Relaxed structures: Ag2GeS2Te

In Ag2GeS2Te, a fraction x of the Ag atoms was replaced by Cu. Every composition used one cell of 12 atoms with 4 of these sites, and the atoms and the lattice relaxed.

Ag2GeS2Te (started in Imm2), relaxed in SG4 (VASP):
{"group": "Cm", "cell": {"a": 7.257, "b": 11.822, "c": 4.124, "beta": 124.63}, "sites": [["Ag", "4b", 0.0015, 0.3215, 0.0018], ["Ge", "2a", 0.4172, 0.5, 0.9168], ["S", "4b", 0.2297, 0.3392, 0.7298], ["Te", "2a", 0.1985, 0, 0.6981]]}

Ag2GeS2Te (started in Imm2), relaxed in PBE0-1/3+SOC (our DFT code):
{"group": "Cm", "cell": {"a": 7.405, "b": 12.035, "c": 4.114, "beta": 123.75}, "sites": [["Ag", "4b", 0.4964, 0.1782, 0.9965], ["Ge", "2a", 0.4197, 0.5, 0.9197], ["S", "4b", 0.2379, 0.3444, 0.7379], ["Te", "2a", 0.1898, 0, 0.6897]]}

Ag2GeS2Te (Imm2), relaxed in LDA (CP2K):
{"group": "Imm2", "cell": {"a": 4.106, "b": 11.756, "c": 5.905}, "sites": [["Ag", "4d", 0, 0.3204, 0.9976], ["Ge", "2a", 0, 0, 0.0832], ["S", "4d", 0, 0.1609, 0.2713], ["Te", "2b", 0, 0.5, 0.3007]]}

CuAg3Ge2S4Te2 (P1), relaxed in PBEsol (our DFT code):
12
Lattice="2.0283 5.8637 -2.8853 2.0591 -5.8911 -2.9183 -4.0817 -0.006 -5.7996" pbc="T T T"
Ag -1.983 -2.125 -8.718
Ag -2.03 2.214 -8.553
S 0.14 1.778 -7.493
S 0.023 -2.107 -7.254
Ge 0.031 -0.099 -6.26
Ag -0.08 3.718 -5.917
Cu 0.024 -3.81 -5.756
S 1.929 -3.974 -4.586
Te -2.05 0.126 -4.602
Te 2.056 0.064 -4.58
S 2.005 3.99 -4.498
Ge -0.03 0.027 -0.494

CuAg3Ge2S4Te2 (P1), relaxed in SG4 (VASP):
12
Lattice="2.0223 5.8474 -2.8889 2.0625 -5.8715 -2.9088 -4.0754 0.0038 -5.7912" pbc="T T T"
Ag -1.982 -2.083 -8.702
Ag -2.021 2.265 -8.505
S 0.148 1.749 -7.496
S 0.026 -2.104 -7.243
Ge 0.041 -0.108 -6.254
Ag -0.102 3.692 -5.935
Cu 0.041 -3.809 -5.747
S 1.936 -3.955 -4.567
Te -2.042 0.119 -4.607
Te 2.058 0.096 -4.57
S 1.985 3.987 -4.502
Ge -0.033 0.029 -0.498

CuAg3Ge2S4Te2 (P1), relaxed in r2SCAN+D3(BJ) (our DFT code):
12
Lattice="2.017 5.8939 -2.9134 2.0673 -5.9257 -2.9418 -4.0794 0.0032 -5.8518" pbc="T T T"
Ag -1.969 -2.116 -8.801
Ag -2.02 2.305 -8.613
S 0.149 1.714 -7.565
S 0.027 -2.103 -7.274
Ge 0.041 -0.112 -6.299
Ag -0.128 3.7 -6.014
Cu 0.042 -3.856 -5.817
Te -2.048 0.118 -4.668
S 1.934 -4.015 -4.61
Te 2.061 0.087 -4.63
S 1.976 4.066 -4.538
Ge -0.035 0.043 -0.499

CuAg3Ge2S4Te2 (P1), relaxed in PBE0-1/3+SOC (our DFT code):
12
Lattice="2.0329 5.9358 -2.9661 2.049 -5.967 -3.0175 -4.0863 -0.0197 -5.9865" pbc="T T T"
Ag -1.967 -2.184 -8.992
Ag -2.049 2.183 -8.936
S 0.099 1.733 -7.672
S 0.018 -2.062 -7.419
Ge 0.019 -0.092 -6.444
Ag -0.087 3.767 -6.099
Cu 0.006 -3.848 -5.908
Te 2.058 0.014 -4.798
Te -2.058 0.116 -4.818
S 1.941 -4.077 -4.685
S 2.015 4.113 -4.603
Ge -0.021 0.035 -0.51

CuAgGeS2Te (P1), relaxed in r2SCAN (our DFT code):
12
Lattice="2.0072 5.8358 -2.851 2.0067 -5.904 -2.9877 -4.0142 -0.0684 -5.8389" pbc="T T T"
Cu -2.008 2.046 -8.623
S -0.001 1.739 -7.599
S 0 -2.078 -7.289
Ge 0 -0.094 -6.314
Ag 0.001 3.654 -5.91
Cu -0.001 -3.789 -5.772
S 2.006 -4.096 -4.748
Te -2.007 0.13 -4.612
Te 2.007 0.13 -4.612
S 2.007 3.826 -4.301
Ag 2.008 -2.181 -3.059
Ge 0 -0.026 -0.475

CuAgGeS2Te (P1), relaxed in PBEsol (our DFT code):
12
Lattice="1.995 5.7916 -2.8285 1.9944 -5.8371 -2.919 -3.9899 -0.0459 -5.7478" pbc="T T T"
Cu -1.996 2.06 -8.495
S -0.001 1.787 -7.487
S 0 -2.072 -7.204
Ge 0 -0.074 -6.221
Ag 0.001 3.656 -5.821
Cu -0.001 -3.731 -5.667
S 1.994 -4.004 -4.659
Te -1.995 0.141 -4.511
Te 1.994 0.141 -4.51
S 1.995 3.765 -4.285
Ag 1.996 -2.136 -2.992
Ge 0 -0.029 -0.473

CuAgGeS2Te (P1), relaxed in SG4 (VASP):
12
Lattice="1.993 5.7752 -2.827 1.993 -5.8185 -2.9128 -3.9872 -0.0432 -5.7406" pbc="T T T"
Cu -1.994 2.062 -8.475
S -0.001 1.778 -7.477
S -0.001 -2.061 -7.195
Ge 0 -0.075 -6.216
Ag 0 3.645 -5.818
Cu -0.001 -3.713 -5.648
S 1.992 -3.997 -4.649
Te -1.994 0.148 -4.509
Te 1.992 0.148 -4.508
S 1.993 3.757 -4.282
Ag 1.994 -2.13 -2.99
Ge 0 -0.031 -0.476

CuAgGeS2Te (P1), relaxed in r2SCAN+D3(BJ) (our DFT code):
12
Lattice="1.9946 5.8056 -2.8361 1.9942 -5.8678 -2.9606 -3.9893 -0.0624 -5.7971" pbc="T T T"
Cu -1.995 2.045 -8.564
S -0.001 1.739 -7.548
S 0 -2.065 -7.241
Ge 0 -0.088 -6.266
Ag 0.001 3.638 -5.875
Cu -0.001 -3.76 -5.727
S 1.994 -4.066 -4.712
Te -1.995 0.135 -4.57
Te 1.994 0.135 -4.57
S 1.995 3.803 -4.28
Ag 1.995 -2.167 -3.038
Ge 0 -0.025 -0.469

CuAgGeS2Te (P1), relaxed in PBE0-1/3+SOC (our DFT code):
12
Lattice="2.0094 5.845 -2.888 2.0095 -5.9017 -3.0022 -4.0179 -0.0565 -5.8896" pbc="T T T"
Cu -2.009 2.074 -8.698
S 0.001 1.728 -7.633
S 0.001 -2.035 -7.35
Ge 0.001 -0.081 -6.371
Ag 0 3.679 -5.96
Cu 0 -3.771 -5.81
S 2.01 -4.117 -4.745
Te -2.008 0.117 -4.701
Te 2.01 0.117 -4.701
S 2.009 3.866 -4.348
Ag 2.009 -2.166 -3.072
Ge 0 -0.024 -0.481

CuAgGeS2Te (P1), relaxed in LDA (CP2K):
12
Lattice="1.9801 5.7415 -2.8117 1.9789 -5.7842 -2.8971 -3.9592 -0.0434 -5.7089" pbc="T T T"
Cu -1.981 2.049 -8.44
S -0.001 1.774 -7.434
S 0.001 -2.046 -7.155
Ge 0 -0.069 -6.187
Ag 0.002 3.616 -5.77
Cu -0.002 -3.692 -5.628
S 1.978 -3.967 -4.622
Te -1.98 0.14 -4.487
Te 1.98 0.14 -4.487
S 1.981 3.739 -4.258
Ag 1.981 -2.125 -2.958
Ge 0 -0.026 -0.478

Cu3AgGe2S4Te2 (P1), relaxed in PBEsol (our DFT code):
12
Lattice="1.9883 5.7508 -2.7734 1.9761 -5.7673 -2.8143 -3.964 -0.025 -5.5873" pbc="T T T"
Cu -1.951 2.113 -8.28
S 0.001 1.985 -7.165
S 0.123 -1.99 -7.094
Ge 0.014 0.004 -6.044
Cu -0.044 -3.668 -5.572
Cu 0.005 3.642 -5.599
S 1.971 -3.957 -4.546
Te -2.001 0 -4.322
Te 2.002 0.131 -4.345
S 1.87 3.724 -4.296
Ag 1.992 -2.152 -2.836
Ge -0.014 -0.051 -0.49

Cu3AgGe2S4Te2 (P1), relaxed in SG4 (VASP):
12
Lattice="1.99 5.7339 -2.7681 1.9724 -5.7493 -2.8106 -3.9648 -0.0276 -5.5803" pbc="T T T"
Cu -1.951 2.106 -8.254
S 0.119 -1.973 -7.084
S 0.001 1.975 -7.149
Ge 0.015 0.006 -6.035
Cu -0.054 -3.653 -5.564
Cu 0.008 3.637 -5.586
S 1.963 -3.957 -4.547
Te -2.004 0.004 -4.324
Te 2.004 0.13 -4.338
S 1.875 3.711 -4.289
Ag 1.992 -2.158 -2.834
Ge -0.016 -0.056 -0.496

Cu3AgGe2S4Te2 (P1), relaxed in r2SCAN+D3(BJ) (our DFT code):
12
Lattice="1.9956 5.7606 -2.775 1.9762 -5.785 -2.8374 -3.9733 -0.0378 -5.6134" pbc="T T T"
Cu -1.95 2.089 -8.319
S 0 1.961 -7.179
S 0.128 -1.961 -7.11
Ge 0.018 0.005 -6.057
Cu -0.056 -3.677 -5.61
Cu 0.005 3.657 -5.628
Te -2.01 0.003 -4.367
Te 2.013 0.113 -4.377
S 1.867 3.748 -4.29
Ag 1.995 -2.199 -2.852
S -0.007 1.771 -1.745
Ge -0.017 -0.057 -0.493

Cu3AgGe2S4Te2 (P1), relaxed in PBE0-1/3+SOC (our DFT code):
12
Lattice="2.0061 5.8 -2.8321 1.9933 -5.823 -2.8877 -3.9988 -0.0319 -5.7194" pbc="T T T"
Cu -1.958 2.108 -8.472
S 0.005 1.922 -7.287
S 0.103 -1.925 -7.232
Ge 0.017 0.005 -6.17
Cu -0.05 -3.696 -5.714
Cu 0.006 3.678 -5.714
Te -2.018 -0.004 -4.512
Te 2.024 0.113 -4.516
S 1.9 3.814 -4.349
Ag 1.997 -2.188 -2.929
S -0.003 1.754 -1.743
Ge -0.015 -0.052 -0.496

Cu2GeS2Te (Cm), relaxed in SG4 (VASP):
{"group": "Cm", "cell": {"a": 6.736, "b": 11.345, "c": 3.904, "beta": 125.42}, "sites": [["Cu", "4b", 0.0041, 0.315, 0.0039], ["Ge", "2a", 0.4126, 0.5, 0.913], ["S", "4b", 0.2134, 0.3273, 0.7132], ["Te", "2a", 0.2307, 0, 0.7309]]}

Cu2GeS2Te (Cm), relaxed in r2SCAN+D3(BJ) (our DFT code):
{"group": "Cm", "cell": {"a": 6.759, "b": 11.397, "c": 3.911, "beta": 125.35}, "sites": [["Cu", "4b", 0.002, 0.3153, 0.0021], ["Ge", "2a", 0.4147, 0.5, 0.9148], ["S", "4b", 0.2154, 0.3291, 0.7153], ["Te", "2a", 0.2286, 0, 0.7286]]}

Cu2GeS2Te (Cm), relaxed in PBE0-1/3+SOC (our DFT code):
{"group": "Cm", "cell": {"a": 6.862, "b": 11.47, "c": 3.952, "beta": 125.15}, "sites": [["Cu", "4b", 0.0025, 0.3153, 0.0026], ["Ge", "2a", 0.4163, 0.5, 0.9163], ["S", "4b", 0.2195, 0.3335, 0.7194], ["Te", "2a", 0.2179, 0, 0.7178]]}

Cu2GeS2Te (Cm), relaxed in LDA (CP2K):
{"group": "Cm", "cell": {"a": 6.701, "b": 11.279, "c": 3.874, "beta": 125.3}, "sites": [["Cu", "4b", 0.0041, 0.3149, 0.0042], ["Ge", "2a", 0.412, 0.5, 0.9121], ["S", "4b", 0.2142, 0.327, 0.7141], ["Te", "2a", 0.2295, 0, 0.7295]]}
